Relaxed point defects in Cu2InGaO4 (P-3m1)

Each is one defect in a periodic cell, named by the atoms that it adds and removes. Nearby atoms may have rearranged, and its site needn't be the most stable one. Unless it was free, the lattice is the bulk crystal's, which may come from another functional.

One interstitial Cu atom (Cu25Ga12In12O48, charge +1), loosely relaxed in r2SCAN:
97
Lattice="9.3979 5.4259 0 0 10.8517 0 0 0 11.5477" pbc="T T T"
In 3.135 5.424 0.013
In 6.262 5.429 0.015
In 4.7 8.136 0.013
In 9.395 10.85 0.015
In 6.266 10.852 0.012
In 7.834 13.563 0.014
O -0.001 1.811 1.14
O 3.133 1.809 1.136
O 1.566 4.498 1.139
O 7.853 4.534 1.138
O 3.116 7.244 1.15
O 1.568 9.947 1.139
O 4.678 9.959 1.138
O 6.248 12.669 1.15
O 4.698 4.502 1.152
O 0.017 7.244 1.151
O 6.283 7.245 1.151
O 7.83 9.928 1.151
Cu 1.541 0.9 2.436
Cu 1.567 4.488 2.975
Cu 4.701 4.474 2.989
Cu 7.863 4.539 2.975
Cu 0.045 7.258 2.988
Cu 3.085 7.254 2.987
Cu 6.305 7.267 2.989
Cu 9.027 7.458 2.996
Cu 1.577 9.528 2.994
Cu 7.821 9.896 2.989
Cu 4.67 9.962 2.974
Cu 6.225 12.687 2.987
Cu 3.477 12.857 2.991
O 3.174 1.832 4.815
O 1.565 4.517 4.811
O 4.705 4.523 4.825
O 7.834 4.523 4.811
O 0.002 7.228 4.825
O 3.127 7.228 4.824
O 6.26 7.24 4.825
O 9.356 7.258 4.817
O 1.566 9.9 4.817
O 4.694 9.949 4.811
O 7.822 9.946 4.826
O 6.269 12.666 4.823
Ga 1.566 2.719 5.751
Ga 4.714 2.721 5.806
Ga 3.135 5.424 5.774
Ga 6.265 5.429 5.775
Ga 9.389 5.421 5.752
Ga 1.564 8.126 5.809
Ga 4.694 8.135 5.774
Ga 7.82 8.142 5.81
Ga 3.138 10.848 5.752
Ga 9.393 10.849 5.775
Ga 6.265 10.855 5.774
Ga 7.834 13.562 5.775
O 1.566 0.903 6.672
O 0.003 3.622 6.716
O 3.131 3.621 6.714
O 6.277 3.623 6.725
O 1.566 6.318 6.724
O 4.698 6.329 6.728
O 7.827 6.323 6.718
O 3.139 9.042 6.716
O 6.254 9.048 6.723
O 4.702 11.751 6.715
O 7.831 11.755 6.729
O 9.391 14.468 6.717
Cu 3.121 3.638 8.549
Cu 1.566 11.754 8.523
Cu 0.009 3.646 8.551
Cu 6.3 3.638 8.566
Cu 1.567 6.285 8.565
Cu 4.7 6.327 8.576
Cu 7.815 6.306 8.552
Cu 3.162 9.036 8.551
Cu 6.227 9.067 8.564
Cu 4.712 11.734 8.55
Cu 7.831 11.756 8.577
Cu 9.371 14.465 8.551
O 1.566 0.905 10.379
O 3.143 3.629 10.385
O 6.289 3.632 10.406
O 1.566 6.302 10.405
O 4.699 6.33 10.422
O 7.815 6.334 10.389
O 3.139 9.028 10.388
O 6.241 9.057 10.403
O 9.387 9.056 10.387
O 4.715 11.759 10.387
O 7.832 11.756 10.423
O 9.392 14.453 10.388
In 1.567 2.735 11.477
In 4.709 2.721 11.496
In 1.566 8.125 11.495
In 7.819 8.148 11.495
In 3.15 10.842 11.478
In 9.382 16.267 11.477

One interstitial Ga atom (Cu24Ga13In12O48, charge +3), loosely relaxed in r2SCAN:
97
Lattice="9.3979 5.4259 0 0 10.8517 0 0 0 11.5477" pbc="T T T"
In 3.135 5.434 0.035
In 6.252 5.423 0.037
In 4.701 8.133 0.034
In 6.271 10.851 0.034
In 9.392 10.86 0.036
In 7.823 13.557 0.035
O 0.102 1.749 1.141
O 1.564 4.456 1.124
O 7.886 4.554 1.124
O 4.64 9.98 1.125
O 1.566 10.069 1.141
O 3.029 12.599 1.142
O 4.682 4.482 1.174
O 6.302 7.243 1.172
O 0.024 7.266 1.173
O 3.103 7.267 1.174
O 7.841 9.908 1.172
O 6.223 12.667 1.174
Ga 1.551 0.903 2.344
Cu 1.56 4.475 2.964
Cu 4.695 4.459 3.004
Cu 7.866 4.545 2.964
Cu 0.055 7.271 3.002
Cu 3.079 7.264 3.003
Cu 6.316 7.272 3.002
Cu 9.029 7.468 3.007
Cu 1.597 9.526 3.005
Cu 7.822 9.885 3.003
Cu 4.651 9.972 2.965
Cu 6.213 12.688 3.003
Cu 3.494 12.849 3.004
O 1.566 4.512 4.8
O 4.71 4.52 4.829
O 7.838 4.526 4.799
O 0.008 7.227 4.829
O 3.124 7.226 4.829
O 6.26 7.245 4.828
O 9.351 7.263 4.816
O 1.572 9.892 4.815
O 7.82 9.945 4.829
O 4.69 9.952 4.802
O 3.186 12.686 4.815
O 6.271 12.67 4.828
Ga 1.566 2.729 5.764
Ga 3.137 5.422 5.778
Ga 6.266 5.431 5.778
Ga 9.381 5.416 5.763
Ga 1.565 8.112 5.826
Ga 4.695 8.137 5.778
Ga 7.808 8.149 5.826
Ga 3.149 10.842 5.767
Ga 9.394 10.848 5.777
Ga 6.266 10.856 5.779
Ga 4.727 13.579 5.824
Ga 7.838 13.562 5.778
O 1.565 0.903 6.647
O 0 3.62 6.714
O 3.134 3.618 6.712
O 1.567 6.305 6.735
O 4.699 6.33 6.734
O 7.829 6.328 6.714
O 3.135 9.039 6.715
O 6.246 9.054 6.734
O 4.705 11.755 6.715
O 7.833 11.756 6.734
O 6.29 14.481 6.735
O 9.396 14.468 6.712
Cu 1.565 0.904 8.482
Cu 3.176 3.659 8.542
Cu 7.77 6.347 8.542
Cu 3.138 8.988 8.544
Cu 9.355 9.077 8.542
Cu 4.756 11.775 8.543
Cu 9.384 14.412 8.541
Cu 1.569 6.282 8.578
Cu 4.7 6.328 8.584
Cu 6.231 9.061 8.577
Cu 7.832 11.756 8.585
Cu 6.308 14.492 8.578
O 1.565 0.904 10.327
O 3.184 3.641 10.379
O 6.296 3.635 10.422
O 1.564 6.293 10.422
O 4.697 6.33 10.439
O 7.78 6.362 10.379
O 0.002 8.984 10.378
O 3.125 8.985 10.38
O 6.232 9.062 10.42
O 9.343 9.067 10.379
O 4.746 11.79 10.379
O 7.83 11.755 10.44
In 1.565 2.76 11.348
In 9.353 5.401 11.344
In 3.174 10.828 11.348
In 4.714 2.723 11.512
In 1.563 8.121 11.511
In 7.814 8.146 11.511

One interstitial Ga atom (Cu24Ga13In12O48, charge +1), relaxed in r2SCAN:
97
Lattice="9.3979 5.4259 0 0 10.8517 0 0 0 11.5477" pbc="T T T"
In 3.129 5.423 0.035
In 6.257 5.424 0.041
In 4.692 8.137 0.039
In 6.26 10.852 0.038
In 9.39 10.851 0.038
In 7.829 13.561 0.038
O 3.147 1.82 1.13
O 9.369 7.244 1.128
O 1.558 9.927 1.133
O 1.561 4.498 1.163
O 4.693 4.496 1.168
O 7.846 4.531 1.164
O 0.014 7.241 1.171
O 3.105 7.241 1.169
O 6.278 7.247 1.167
O 7.823 9.922 1.167
O 4.671 9.959 1.163
O 6.241 12.673 1.168
Ga 1.602 11.718 2.791
Cu 3.613 2.097 2.996
Cu 1.572 4.512 2.994
Cu 4.706 4.482 3.001
Cu 7.846 4.529 2.996
Cu 0.037 7.237 3.004
Cu 3.084 7.239 3.003
Cu 6.307 7.269 3.001
Cu 8.954 7.488 2.995
Cu 1.552 9.361 2.999
Cu 7.821 9.892 3.001
Cu 4.685 9.96 2.995
Cu 6.232 12.696 3.002
O 3.197 1.849 4.848
O 1.571 4.525 4.827
O 4.709 4.527 4.836
O 7.833 4.522 4.828
O 0.004 7.229 4.838
O 3.132 7.228 4.838
O 6.266 7.243 4.836
O 9.343 7.269 4.846
O 1.565 9.882 4.847
O 7.827 9.948 4.836
O 4.702 9.95 4.827
O 6.275 12.668 4.837
Ga 1.57 2.73 5.779
Ga 4.719 2.724 5.841
Ga 0 5.428 5.785
Ga 3.139 5.429 5.787
Ga 6.265 5.431 5.786
Ga 9.386 5.419 5.781
Ga 1.57 8.126 5.843
Ga 4.703 8.137 5.784
Ga 7.823 8.148 5.839
Ga 3.148 10.846 5.78
Ga 6.272 10.856 5.786
Ga 7.834 13.561 5.787
O 0.011 3.637 6.736
O 3.131 3.638 6.736
O 6.279 3.625 6.741
O 1.568 6.322 6.74
O 4.703 6.333 6.74
O 7.822 6.318 6.736
O 3.156 9.042 6.736
O 6.26 9.05 6.739
O 4.716 11.743 6.734
O 1.57 11.757 6.687
O 7.836 11.756 6.741
O 9.381 14.465 6.736
Cu 1.573 11.757 8.536
Cu 6.317 3.649 8.584
Cu 0.03 3.68 8.57
Cu 3.103 3.679 8.568
Cu 1.56 6.274 8.583
Cu 4.704 6.331 8.591
Cu 7.787 6.276 8.569
Cu 3.199 9.041 8.57
Cu 6.214 9.071 8.581
Cu 4.738 11.699 8.567
Cu 7.835 11.755 8.591
Cu 9.331 14.459 8.569
O 1.559 0.903 10.383
O 3.128 3.641 10.399
O 6.288 3.631 10.422
O 1.559 6.297 10.421
O 4.694 6.329 10.441
O 7.799 6.317 10.401
O 3.146 9.025 10.403
O 6.231 9.058 10.42
O 9.391 9.067 10.403
O 4.719 11.744 10.4
O 7.826 11.754 10.441
O 9.371 14.45 10.401
In 1.562 2.724 11.503
In 4.704 2.719 11.485
In 9.379 5.415 11.496
In 1.558 8.123 11.489
In 7.812 8.145 11.486
In 3.139 10.845 11.496

One interstitial Ga atom (Cu24Ga13In12O48, charge +2, atomic moments summing to 0.9 μB), loosely relaxed in r2SCAN:
97
Lattice="9.3979 5.4259 0 0 10.8517 0 0 0 11.5477" pbc="T T T"
In 3.133 5.435 0.042
In 4.702 8.132 0.049
In 6.27 10.852 0.049
In 9.39 10.863 0.048
In 7.822 13.557 0.044
In 6.25 5.425 0.051
O 0.058 1.774 1.147
O 1.572 10.032 1.148
O 4.646 9.976 1.145
O 3.063 12.614 1.148
O 1.564 4.478 1.153
O 4.681 4.487 1.189
O 7.869 4.545 1.153
O 6.296 7.244 1.188
O 0.019 7.264 1.189
O 3.106 7.259 1.188
O 7.837 9.915 1.187
O 6.229 12.669 1.189
Ga 1.605 11.726 2.462
Cu 1.568 4.498 2.99
Cu 4.698 4.464 3.02
Cu 0.049 7.263 3.02
Cu 3.078 7.252 3.019
Cu 6.318 7.27 3.019
Cu 9.034 7.454 3.014
Cu 1.581 9.452 3.022
Cu 7.825 9.884 3.019
Cu 4.656 9.971 2.983
Cu 6.22 12.696 3.019
Cu 3.554 12.895 3.02
Cu 7.856 15.386 2.99
O 3.19 1.84 4.845
O 1.566 4.517 4.823
O 4.707 4.521 4.848
O 0.004 7.227 4.848
O 3.126 7.223 4.847
O 6.262 7.241 4.847
O 9.342 7.266 4.841
O 1.566 9.882 4.845
O 4.693 9.95 4.817
O 7.82 9.944 4.847
O 6.272 12.669 4.847
O 7.834 15.373 4.823
Ga 1.567 2.727 5.779
Ga 4.719 2.724 5.847
Ga 3.134 5.423 5.801
Ga 6.267 5.428 5.798
Ga 1.565 8.117 5.849
Ga 4.697 8.135 5.791
Ga 7.814 8.146 5.846
Ga 3.146 10.842 5.78
Ga 9.394 10.848 5.795
Ga 6.265 10.853 5.794
Ga 7.834 13.563 5.801
Ga 9.383 16.267 5.78
O 1.566 0.903 6.671
O 0.005 3.625 6.735
O 3.129 3.624 6.737
O 1.565 6.312 6.748
O 4.7 6.328 6.745
O 7.827 6.32 6.737
O 3.145 9.038 6.732
O 6.249 9.05 6.744
O 4.707 11.747 6.731
O 7.832 11.754 6.745
O 9.389 14.467 6.738
O 6.28 3.625 6.75
Cu 1.555 0.91 8.512
Cu 6.301 3.641 8.593
Cu 3.145 3.656 8.568
Cu 1.563 6.289 8.592
Cu 4.701 6.331 8.597
Cu 7.785 6.318 8.568
Cu 3.163 8.997 8.562
Cu 6.224 9.066 8.589
Cu 9.388 9.085 8.567
Cu 4.755 11.756 8.561
Cu 7.828 11.754 8.597
Cu 9.37 14.437 8.57
O 1.559 0.909 10.358
O 3.165 3.641 10.405
O 6.289 3.635 10.437
O 1.561 6.3 10.436
O 7.785 6.348 10.406
O 3.134 8.991 10.399
O 6.232 9.061 10.434
O 9.36 9.071 10.405
O 4.745 11.78 10.397
O 9.392 14.427 10.407
O 4.697 6.331 10.452
O 7.828 11.756 10.452
In 1.564 2.753 11.416
In 9.361 5.408 11.413
In 3.167 10.835 11.382
In 4.709 2.72 11.521
In 1.563 8.124 11.523
In 7.812 8.15 11.518

One interstitial In atom (Cu24Ga12In13O48, charge +3), loosely relaxed in r2SCAN:
97
Lattice="9.3979 5.4259 0 0 10.8517 0 0 0 11.5477" pbc="T T T"
O 3.1 1.791 1.148
O 1.561 4.491 1.129
O 4.69 4.502 1.134
O 7.836 4.529 1.13
O 0.007 7.249 1.134
O 3.101 7.245 1.135
O 6.275 7.242 1.135
O 9.391 7.235 1.13
O 1.562 9.95 1.131
O 7.819 9.922 1.134
O 4.663 9.965 1.129
O 6.24 12.67 1.135
Cu 8.896 7.493 2.949
Cu 1.554 9.37 2.948
In 1.691 11.819 2.929
Cu 3.802 13.036 2.945
Cu 1.569 4.489 2.96
Cu 4.731 4.531 2.963
Cu 7.837 4.528 2.962
Cu 0.023 7.238 2.964
Cu 3.093 7.233 2.964
Cu 6.28 7.257 2.965
Cu 7.811 9.908 2.964
Cu 4.658 9.976 2.959
Cu 6.296 12.688 2.963
O 3.109 12.64 4.734
O 1.569 4.511 4.794
O 4.708 4.521 4.797
O 0.007 7.23 4.798
O 3.126 7.233 4.796
O 6.268 7.238 4.799
O 9.393 7.233 4.762
O 1.565 9.941 4.76
O 7.829 9.94 4.797
O 4.691 9.952 4.794
O 6.273 12.666 4.795
O 7.839 15.375 4.797
Ga 1.564 2.74 5.79
Ga 3.138 5.423 5.757
Ga 6.269 5.43 5.763
Ga 1.566 8.102 5.796
Ga 4.699 8.132 5.759
Ga 7.805 8.153 5.796
Ga 3.159 10.83 5.792
Ga 9.395 10.847 5.759
Ga 6.27 10.853 5.756
Ga 4.737 13.584 5.795
Ga 7.84 13.561 5.763
Ga 9.372 16.26 5.784
O 3.148 3.597 6.68
O 1.57 6.305 6.704
O 4.7 6.327 6.701
O 7.839 6.34 6.691
O 0.016 9.04 6.691
O 3.122 9.036 6.69
O 9.392 9.032 6.691
O 6.249 9.053 6.701
O 1.568 11.753 6.659
O 4.694 11.775 6.681
O 7.834 11.754 6.7
O 6.287 14.478 6.704
Cu 1.556 0.901 8.516
Cu 3.14 3.616 8.525
Cu 6.301 3.638 8.544
Cu 1.566 6.267 8.545
Cu 7.827 6.321 8.531
Cu 3.146 9.027 8.53
Cu 6.217 9.066 8.543
Cu 9.391 9.068 8.532
Cu 4.708 11.767 8.525
Cu 9.382 14.471 8.531
Cu 4.693 6.336 8.55
Cu 7.829 11.751 8.55
O 1.551 0.901 10.368
O 3.135 3.622 10.363
O 6.278 3.631 10.379
O 1.554 6.293 10.38
O 4.688 6.332 10.395
O 7.812 6.331 10.366
O 3.13 9.021 10.364
O 6.223 9.059 10.379
O 9.375 9.057 10.366
O 4.704 11.764 10.363
O 7.824 11.753 10.396
O 9.386 14.46 10.366
In 1.553 2.732 11.448
In 3.14 10.836 11.441
In 4.703 2.72 11.466
In 3.126 5.425 11.532
In 6.256 5.43 11.528
In 9.368 5.414 11.471
In 1.556 8.116 11.457
In 4.689 8.136 11.541
In 7.802 8.146 11.458
In 6.257 10.854 11.533
In 9.386 10.851 11.544
In 7.824 13.563 11.526

One interstitial In atom (Cu24Ga12In13O48, charge +1), loosely relaxed in r2SCAN:
97
Lattice="9.3979 5.4259 0 0 10.8517 0 0 0 11.5477" pbc="T T T"
In 0 5.421 0.045
In 3.134 5.422 0.041
In 6.269 5.426 0.046
In 4.699 8.134 0.047
In 6.268 10.853 0.045
In 7.835 13.562 0.043
O 9.36 7.254 1.144
O 1.566 9.899 1.138
O 3.17 12.68 1.142
O 1.568 4.5 1.174
O 4.706 4.506 1.181
O 0.017 7.234 1.18
O 3.118 7.231 1.18
O 6.277 7.246 1.181
O 7.826 9.929 1.179
O 4.682 9.957 1.172
O 6.26 12.671 1.182
O 7.849 15.379 1.176
In 1.604 11.754 2.915
Cu 3.761 2.18 2.999
Cu 1.57 4.511 3.006
Cu 4.732 4.528 3.013
Cu 7.835 4.523 3.007
Cu 0.014 7.209 3.012
Cu 3.108 7.21 3.013
Cu 6.26 7.263 3.013
Cu 8.812 7.568 3.001
Cu 1.555 9.247 2.996
Cu 7.804 9.934 3.011
Cu 4.688 9.955 3.005
Cu 6.283 12.693 3.014
O 3.189 1.846 4.846
O 1.562 4.524 4.841
O 4.709 4.534 4.847
O 7.825 4.52 4.841
O 3.128 7.219 4.848
O 6.25 7.241 4.848
O 1.559 9.876 4.846
O 4.695 9.948 4.84
O 7.814 9.953 4.846
O 9.391 12.647 4.846
O 6.278 12.668 4.849
O 9.331 7.27 4.85
Ga 1.561 2.737 5.804
Ga 4.713 2.724 5.847
Ga 3.133 5.426 5.801
Ga 6.261 5.429 5.802
Ga 9.371 5.413 5.802
Ga 1.561 8.122 5.846
Ga 4.693 8.135 5.797
Ga 7.811 8.148 5.848
Ga 3.148 10.839 5.804
Ga 6.264 10.854 5.8
Ga 9.388 10.853 5.795
Ga 7.831 13.563 5.803
O 1.562 0.904 6.695
O 3.127 3.635 6.746
O 6.268 3.622 6.75
O 1.561 6.323 6.746
O 7.813 6.32 6.749
O 3.146 9.036 6.746
O 6.253 9.047 6.748
O 9.395 9.063 6.746
O 4.709 11.745 6.746
O 9.377 14.462 6.749
O 4.696 6.331 6.751
O 7.828 11.755 6.751
Cu 1.567 0.904 8.548
Cu 6.301 3.64 8.591
Cu 0.014 3.676 8.581
Cu 3.117 3.674 8.581
Cu 1.56 6.284 8.587
Cu 4.702 6.329 8.599
Cu 7.787 6.286 8.583
Cu 3.19 9.026 8.581
Cu 6.224 9.064 8.589
Cu 4.742 11.712 8.58
Cu 7.833 11.752 8.599
Cu 9.338 14.453 8.583
O 1.565 0.903 10.395
O 0 3.64 10.413
O 3.136 3.64 10.412
O 1.566 6.295 10.425
O 4.702 6.328 10.447
O 7.81 6.316 10.413
O 3.156 9.025 10.413
O 6.239 9.056 10.428
O 4.726 11.743 10.412
O 7.834 11.754 10.447
O 6.292 14.483 10.429
O 9.378 14.452 10.413
In 1.568 2.721 11.519
In 1.567 8.114 11.495
In 7.818 8.144 11.495
In 3.142 10.847 11.514
In 4.716 13.571 11.498
In 9.387 16.27 11.521

One interstitial In atom (Cu24Ga12In13O48, charge +2, atomic moments summing to 0.9 μB), loosely relaxed in r2SCAN:
97
Lattice="9.3979 5.4259 0 0 10.8517 0 0 0 11.5477" pbc="T T T"
In 0.002 5.423 0.043
In 3.135 5.423 0.036
In 6.265 5.425 0.042
In 4.701 8.135 0.041
In 6.266 10.85 0.04
In 7.834 13.56 0.037
O 1.57 4.491 1.176
O 4.7 4.497 1.183
O 0.02 7.242 1.183
O 3.116 7.239 1.181
O 6.285 7.244 1.183
O 9.388 7.239 1.16
O 1.571 9.933 1.16
O 7.831 9.922 1.181
O 4.676 9.959 1.176
O 3.141 12.66 1.162
O 6.251 12.669 1.183
O 7.855 15.382 1.176
In 1.606 11.756 2.909
Cu 3.727 2.153 3.002
Cu 1.569 4.499 3.006
Cu 4.723 4.511 3.012
Cu 7.849 4.531 3.006
Cu 0.025 7.223 3.013
Cu 3.103 7.22 3.011
Cu 6.274 7.268 3.012
Cu 8.856 7.543 3.001
Cu 1.563 9.292 3.001
Cu 7.806 9.921 3.012
Cu 4.673 9.962 3.006
Cu 6.269 12.692 3.013
O 3.158 1.828 4.827
O 1.562 4.516 4.839
O 4.704 4.525 4.844
O 7.833 4.526 4.839
O 3.122 7.226 4.844
O 6.256 7.243 4.845
O 9.355 7.257 4.832
O 1.56 9.91 4.828
O 7.817 9.947 4.845
O 4.686 9.954 4.84
O 6.268 12.67 4.845
O 9.396 12.655 4.844
Ga 1.558 2.743 5.825
Ga 3.133 5.425 5.802
Ga 6.262 5.431 5.802
Ga 9.367 5.414 5.822
Ga 4.69 8.136 5.797
Ga 3.15 10.838 5.828
Ga 6.263 10.856 5.801
Ga 9.386 10.852 5.798
Ga 7.832 13.563 5.804
Ga 4.72 2.729 5.851
Ga 1.561 8.113 5.85
Ga 7.803 8.152 5.851
O 1.561 0.906 6.7
O 3.132 3.621 6.741
O 6.278 3.628 6.748
O 1.561 6.312 6.745
O 4.696 6.331 6.745
O 7.821 6.332 6.745
O 3.13 9.037 6.741
O 6.243 9.052 6.746
O 9.388 9.051 6.742
O 4.701 11.759 6.74
O 7.827 11.757 6.746
O 9.392 14.466 6.743
Cu 1.567 0.904 8.555
Cu 6.31 3.645 8.591
Cu 0.006 3.658 8.581
Cu 3.124 3.651 8.58
Cu 1.562 6.275 8.588
Cu 4.702 6.329 8.596
Cu 7.801 6.301 8.583
Cu 3.168 9.027 8.579
Cu 6.216 9.068 8.589
Cu 4.728 11.731 8.579
Cu 7.832 11.753 8.597
Cu 9.361 14.459 8.582
O 3.143 3.631 10.415
O 1.566 6.293 10.427
O 4.701 6.327 10.446
O 7.814 6.323 10.418
O 3.147 9.02 10.414
O 6.237 9.057 10.428
O 9.391 9.06 10.415
O 1.568 11.753 10.406
O 4.723 11.752 10.414
O 7.834 11.752 10.448
O 6.295 14.483 10.43
O 9.389 14.45 10.416
In 1.567 2.729 11.5
In 1.569 8.115 11.499
In 7.816 8.145 11.498
In 3.153 10.837 11.494
In 4.717 13.57 11.501
In 9.385 16.265 11.505

O in place of one Cu atom (Cu23Ga12In12O49, charge -1), loosely relaxed in r2SCAN:
96
Lattice="9.3979 5.4259 0 0 10.8517 0 0 0 11.5477" pbc="T T T"
In 1.545 2.706 0.014
In 0.001 5.424 0.002
In 3.123 5.421 0.001
In 6.265 5.426 0
In 9.396 5.449 0.015
In 1.566 8.145 0.002
In 4.701 8.141 0.003
In 7.85 8.132 0.015
In 6.266 10.848 0.003
In 3.132 10.851 0.005
In 7.83 13.571 0.002
O 9.396 7.236 1.026
O 1.568 4.535 1.142
O 4.696 4.521 1.135
O 3.131 7.233 1.136
O 6.25 7.231 1.139
O 1.573 9.938 1.141
O 4.698 9.948 1.14
O 7.826 9.964 1.14
O 3.144 12.659 1.138
O 6.262 12.662 1.135
O 9.396 12.662 1.138
O 7.82 15.365 1.139
Cu 3.114 1.815 2.978
Cu 1.559 4.505 2.981
Cu 4.7 4.521 2.975
Cu 7.838 4.541 2.979
Cu 3.128 7.229 2.977
Cu 6.285 7.228 2.979
Cu 4.697 9.95 2.98
Cu 7.841 9.936 2.98
Cu 1.551 9.962 2.98
Cu 6.265 12.668 2.975
Cu 9.395 12.661 2.978
O 9.396 7.229 3.377
O 3.14 1.813 4.826
O 1.572 4.522 4.828
O 4.699 4.521 4.823
O -0.001 7.233 4.825
O 3.132 7.233 4.824
O 6.26 7.236 4.826
O 1.565 9.94 4.827
O 4.699 9.946 4.826
O 7.827 9.949 4.828
O 6.266 12.66 4.822
O 7.832 15.367 4.826
O 0.001 1.806 4.896
Ga 1.589 2.722 5.77
Ga 0 5.424 5.765
Ga 3.134 5.428 5.766
Ga 6.266 5.426 5.763
Ga 1.568 8.137 5.766
Ga 4.697 8.136 5.768
Ga 7.811 8.148 5.77
Ga 0 10.825 5.77
Ga 3.132 10.852 5.763
Ga 6.266 10.853 5.766
Ga 4.703 13.563 5.767
Ga 7.83 13.563 5.766
O 0.001 3.622 6.715
O 3.139 3.62 6.726
O 1.567 6.332 6.72
O 4.697 6.328 6.722
O 7.826 6.325 6.716
O 0 9.036 6.728
O 3.135 9.04 6.72
O 6.261 9.045 6.727
O 1.574 11.751 6.716
O 4.703 11.753 6.72
O 7.831 11.758 6.721
O 6.264 14.467 6.72
Cu 0 3.664 8.548
Cu 7.793 6.308 8.549
Cu 3.126 3.615 8.568
Cu 1.569 6.338 8.561
Cu 4.693 6.329 8.563
Cu 0.001 9.048 8.572
Cu 3.134 9.041 8.562
Cu 6.271 9.04 8.571
Cu 1.609 11.733 8.55
Cu 4.701 11.751 8.561
Cu 7.828 11.761 8.563
Cu 6.261 14.465 8.561
O 3.119 3.611 10.404
O 6.254 3.611 10.396
O 1.565 6.343 10.397
O 4.687 6.327 10.399
O 7.796 6.312 10.37
O 3.14 9.039 10.398
O 6.274 9.037 10.408
O -0.001 9.057 10.408
O 9.396 9.084 10.368
O 1.601 11.737 10.372
O 4.706 11.75 10.397
O 7.829 11.767 10.4
In 4.69 2.711 11.546

O in place of one Ga atom (Cu24Ga11In12O49, charge -1, atomic moments summing to 2 μB), loosely relaxed in r2SCAN:
96
Lattice="9.3979 5.4259 0 0 10.8517 0 0 0 11.5477" pbc="T T T"
In 1.511 2.675 0.036
In 3.066 5.396 0.021
In 9.329 5.39 0.042
In 1.508 8.115 0.046
In 7.779 8.1 0.043
In 3.072 10.826 0.032
In 6.206 10.808 0.023
In 4.647 8.114 0.058
In 9.348 10.817 0.054
O 4.663 4.498 1.134
O 6.208 7.166 1.147
O 6.228 12.642 1.133
O 9.309 12.645 1.146
O 7.694 15.292 1.055
O 3.096 1.788 1.161
O 1.522 4.481 1.189
O 3.069 7.198 1.188
O 9.343 7.182 1.199
O 1.492 9.927 1.198
O 4.64 9.932 1.188
O 7.771 9.913 1.188
Cu 7.272 15.043 2.848
Cu 3.17 1.831 2.994
Cu 0.017 1.88 3.049
Cu 1.564 4.488 3.03
Cu 4.725 4.532 2.977
Cu 3.124 7.246 3.029
Cu 6.182 7.242 2.982
Cu 7.846 9.945 3.028
Cu 4.677 9.97 3.03
Cu 9.36 12.581 2.981
Cu 6.292 12.674 2.976
Cu 1.625 9.925 3.051
O 8.719 5.05 3.781
O 7.693 15.292 4.692
O 0.086 2.196 4.806
O 4.779 4.579 4.809
O 0.051 7.197 4.796
O 6.261 7.295 4.797
O 1.941 9.827 4.807
O 3.254 12.729 4.805
O 6.358 12.7 4.806
O 1.66 4.574 4.854
O 3.196 7.245 4.854
O 4.792 10.001 4.855
O 7.877 9.996 4.854
Ga 1.621 2.708 5.827
Ga 0.076 5.433 5.797
Ga 3.183 5.468 5.796
Ga 7.93 8.137 5.814
Ga 1.619 8.219 5.812
Ga 4.748 8.198 5.795
Ga 3.159 10.897 5.826
Ga 6.329 10.869 5.795
Ga 4.777 13.607 5.768
Ga 6.305 5.549 5.852
Ga 7.962 13.531 5.853
O 3.25 3.691 6.736
O 4.709 6.372 6.748
O 6.317 9.088 6.749
O 7.873 11.74 6.749
O 4.825 11.817 6.736
O 6.366 14.524 6.674
O 0.071 3.711 6.817
O 1.632 6.345 6.75
O 7.661 6.492 6.778
O 0.06 8.802 6.781
O 3.253 9.049 6.815
O 1.916 11.953 6.838
Cu 6.274 14.47 8.507
Cu 1.702 0.983 8.611
Cu 3.155 3.622 8.573
Cu 0.007 3.687 8.63
Cu 1.552 6.335 8.587
Cu 4.649 6.378 8.579
Cu 7.747 6.41 8.571
Cu 0.035 8.93 8.572
Cu 3.2 9 8.63
Cu 6.267 9.028 8.587
Cu 7.845 11.689 8.579
Cu 4.724 11.775 8.573
O 6.181 3.571 10.342
O 1.507 0.873 10.447
O 3.068 3.593 10.423
O 1.501 6.308 10.441
O 4.604 6.329 10.418
O 7.805 6.316 10.415
O 6.212 9 10.441
O 4.647 11.716 10.423
O 7.781 11.676 10.417
O 9.375 14.455 10.414
O 3.085 9.011 10.468
O 9.346 9.017 10.468
In 6.196 5.404 11.446
In 7.775 13.518 11.441
In 4.644 2.682 11.539
